Relaxed structures: Imm2 Cu2SnTe3(101) on P63/mmc C(0001)

1 cell of Cu2SnTe3(101) on 9 of C(0001), with [1-1-1] along [11-20]; the film is strained by −1.0% and −1.2% in the plane and +1.0% along its normal. The learned potential PET-MAD placed the film on the substrate, for up to three pairs of terminations. DFT then relaxed up to 6 Å on each side of the interface, with the rest of the substrate held and the rest of the film rigid, and the same atoms of each slab alone.

The interface (72 C, 8 Cu, 4 Sn and 12 Te atoms), relaxed in r2SCAN+rVV10:
96
Lattice="7.368 0 0 -3.684 6.3809 0 0 0 40.32" pbc="T T F"
C -0.019 1.413 7.199
C 2.437 1.413 7.199
C 4.893 1.413 7.199
C 1.209 2.122 7.199
C 3.665 2.122 7.199
C 6.121 2.122 7.199
C -1.247 3.541 7.199
C 1.209 3.541 7.199
C 3.665 3.541 7.199
C -0.019 4.249 7.199
C 2.437 4.249 7.199
C 4.893 4.249 7.199
C -2.475 5.668 7.199
C -0.019 5.668 7.199
C 2.437 5.668 7.199
C -1.247 6.376 7.199
C 1.209 6.376 7.199
C 3.665 6.376 7.199
C 1.222 0.707 10.703
C 3.678 0.707 10.703
C 6.134 0.707 10.703
C 1.222 2.125 10.702
C 3.678 2.125 10.702
C 6.134 2.125 10.702
C -0.006 2.834 10.703
C 2.45 2.834 10.703
C 4.906 2.834 10.703
C -0.006 4.252 10.702
C 2.45 4.252 10.702
C 4.906 4.252 10.702
C -1.234 4.961 10.703
C 1.222 4.961 10.703
C 3.678 4.961 10.703
C -1.234 6.379 10.702
C 1.222 6.379 10.702
C 3.678 6.379 10.702
C 0.036 1.416 14.151
C 2.492 1.416 14.152
C 4.948 1.416 14.151
C -1.192 2.126 14.151
C 1.264 2.125 14.152
C 3.72 2.125 14.153
C -1.192 3.544 14.15
C 1.264 3.543 14.151
C 3.72 3.543 14.151
C -2.42 4.252 14.151
C 0.036 4.252 14.151
C 2.492 4.252 14.152
C -2.42 5.67 14.151
C 0.036 5.67 14.151
C 2.492 5.67 14.151
C -3.648 6.379 14.152
C -1.192 6.379 14.152
C 1.264 6.379 14.152
C 1.272 0.702 17.582
C 3.729 0.705 17.577
C 6.185 0.703 17.587
C -1.184 2.121 17.569
C 1.272 2.12 17.578
C 3.729 2.122 17.58
C 0.045 2.83 17.563
C 2.499 2.829 17.584
C 4.957 2.831 17.571
C -2.411 4.249 17.569
C 0.045 4.248 17.558
C 2.5 4.247 17.585
C -1.183 4.958 17.563
C 1.272 4.957 17.576
C 3.728 4.956 17.586
C -3.64 6.374 17.588
C -1.183 6.376 17.573
C 1.272 6.375 17.585
Sn -0.99 3.614 20.904
Cu 2.762 1.656 22.092
Cu 2.814 5.886 22.089
Te 0.336 5.9 22.18
Te 0.327 1.626 22.474
Te 3.996 3.757 22.466
Cu 0.387 1.625 25.029
Cu 3.974 3.789 25.018
Sn 0.27 5.786 25.02
Te 5.328 1.779 25.793
Te 1.646 3.604 26.032
Te -2.315 5.869 26.016
Sn 5.219 1.593 28.644
Cu 1.645 3.8 28.583
Cu -2.146 5.991 28.558
Te -0.795 3.953 29.373
Te 2.618 1.67 29.56
Te 2.902 5.766 29.566
Cu 2.806 1.669 32.124
Cu 2.804 5.931 32.127
Sn -0.88 3.806 32.278
Te 0.436 1.525 33.079
Te 3.853 3.801 33.073
Te 0.437 6.082 33.089

The strained slab of Imm2 Cu2SnTe3(101) alone (8 Cu, 4 Sn and 12 Te atoms), relaxed in r2SCAN+rVV10:
24
Lattice="7.368 0 0 -3.684 6.3809 0 0 0 25.6" pbc="T T F"
Sn -0.949 3.652 6.673
Cu 2.788 1.681 7.958
Te 0.359 5.921 8.015
Cu 2.841 5.91 7.958
Te 0.343 1.667 8.281
Te 4.045 3.78 8.268
Cu 0.403 1.644 10.835
Cu 3.993 3.808 10.82
Sn 0.285 5.801 10.846
Te 5.345 1.797 11.606
Te 1.662 3.621 11.841
Te -2.299 5.886 11.826
Cu 1.661 3.817 14.393
Cu -2.13 6.008 14.368
Sn 5.235 1.611 14.454
Te -0.779 3.97 15.183
Te 2.634 1.688 15.37
Te 2.918 5.783 15.376
Cu 2.822 1.687 17.934
Cu 2.82 5.948 17.937
Sn -0.864 3.823 18.088
Te 0.452 1.542 18.889
Te 3.869 3.819 18.883
Te 0.453 6.099 18.899
